Relaxed structures from a DFT study of a free-standing (001) film of 4 cation layers cut from polar orthorhombic (Pca21) HfO2; polar axis c, bare, faces named by its polarization as cut

They can include metastable forms, forms that only their symmetry keeps from distorting, and reference structures, such as a clean host or a free molecule. Many lattices were held, and may come from another functional. Learned potentials proposed many of the starting structures, and made any amorphous part.

A film (8 Hf and 16 O atoms), relaxed in r2SCAN+rVV10:
24
Lattice="5.0147 0 0 0 5.2247 0 0 0 23.4" pbc="T T F"
O 4.593 1.424 7.018
O 0.421 4.036 7.018
Hf 0.919 0.429 8.039
Hf 4.095 3.041 8.039
O 2.443 1.742 8.835
O 2.571 4.354 8.835
O 0.018 1.885 9.489
O 4.995 4.498 9.489
Hf 3.514 0.535 10.286
Hf 1.499 3.148 10.285
O 2.944 2.256 11.337
O 2.07 4.868 11.338
O 4.577 0.473 12.063
O 0.435 3.086 12.062
Hf 4.006 2.193 13.114
Hf 1.007 4.805 13.115
O 2.488 0.843 13.91
O 2.525 3.455 13.91
O 0.063 0.986 14.565
O 4.95 3.598 14.565
Hf 1.587 2.299 15.361
Hf 3.426 4.911 15.361
O 2.928 1.304 16.382
O 2.085 3.916 16.382

A film (8 Hf and 16 O atoms), relaxed in r2SCAN+rVV10:
24
Lattice="5.0147 0 0 0 5.2247 0 0 0 24" pbc="T T F"
O 2.536 1.163 7.007
O 4.978 4.052 7.007
Hf 3.757 2.608 7.679
Hf 1.25 5.22 8.057
O 0.103 1.6 8.679
O 2.397 3.615 8.679
O 2.398 0.965 9.761
O 0.101 4.25 9.761
Hf 1.25 2.607 10.282
Hf 3.757 5.22 10.933
O 4.888 1.671 11.444
O 2.627 3.543 11.444
O 2.627 0.931 12.556
O 4.888 4.284 12.556
Hf 3.757 2.607 13.067
Hf 1.25 5.22 13.718
O 0.102 1.637 14.239
O 2.399 3.578 14.239
O 2.397 1.003 15.321
O 0.103 4.213 15.321
Hf 1.251 2.608 15.943
Hf 3.758 5.221 16.321
O 4.979 1.44 16.993
O 2.537 3.776 16.993
